Relaxed surfaces of NbTi2NC2 (Immm)

Miller indices refer to the conventional cell with roughly a = 3.1 Å, b = 9.2 Å, c = 4.4 Å. A slab's termination, or an adsorbate's site, needn't be the most stable one. Unless it was free, the lattice is the bulk crystal's, which may come from another functional.

A (001) slab (10 C, 5 N, 5 Nb and 10 Ti atoms), relaxed in r2SCAN:
30
Lattice="3.0792 0 0 0 9.277 0 0 0 23.4539" pbc="T T F"
C 1.54 1.587 7.342
C 1.54 7.69 7.342
N 1.54 4.638 7.396
Nb 0 0 7.515
Ti 0 3.089 7.486
Ti 0 6.188 7.486
N 0 0 9.537
C 0 3.054 9.539
C 0 6.223 9.539
Ti 1.54 1.595 9.577
Nb 1.54 4.638 9.591
Ti 1.54 7.682 9.577
Nb 0 0 11.727
C 1.54 1.589 11.727
Ti 0 3.048 11.727
N 1.54 4.638 11.727
Ti 0 6.229 11.727
C 1.54 7.688 11.727
N 0 0 13.917
Ti 1.54 1.595 13.877
C 0 3.054 13.915
Nb 1.54 4.638 13.863
C 0 6.223 13.915
Ti 1.54 7.682 13.877
Nb 0 0 15.939
Ti 0 3.089 15.968
Ti 0 6.188 15.968
C 1.54 1.587 16.112
N 1.54 4.638 16.058
C 1.54 7.69 16.112

A (130) slab (10 C, 5 N, 5 Nb and 10 Ti atoms), relaxed in r2SCAN:
30
Lattice="4.3369 0 0 -2.1685 6.5459 0 0 0 23.5685" pbc="T T F"
C 0 2.148 7.348
C 2.168 0.01 7.404
Ti 0 0.005 7.525
Ti 2.168 2.145 7.542
Nb 0 4.347 7.541
N 2.168 4.338 7.453
Nb 0 2.158 9.614
N 2.168 2.169 9.582
C 0 4.381 9.601
Ti 2.168 4.4 9.637
Ti 0 6.525 9.614
C 2.168 6.512 9.568
Ti 0 4.337 11.725
Nb 0 0 11.784
N 2.168 0 11.784
C 0 2.218 11.816
Ti 2.168 2.209 11.843
C 2.168 4.328 11.752
Ti 0 2.146 13.932
C 0 0.034 14
Ti 2.168 0.021 13.954
C 2.168 2.165 13.967
N 0 4.377 13.987
Nb 2.168 4.388 13.954
Nb 2.168 2.199 16.027
Ti 0 4.401 16.027
Ti 2.168 6.541 16.043
N 0 2.208 16.115
C 2.168 4.398 16.22
C 0 6.536 16.164
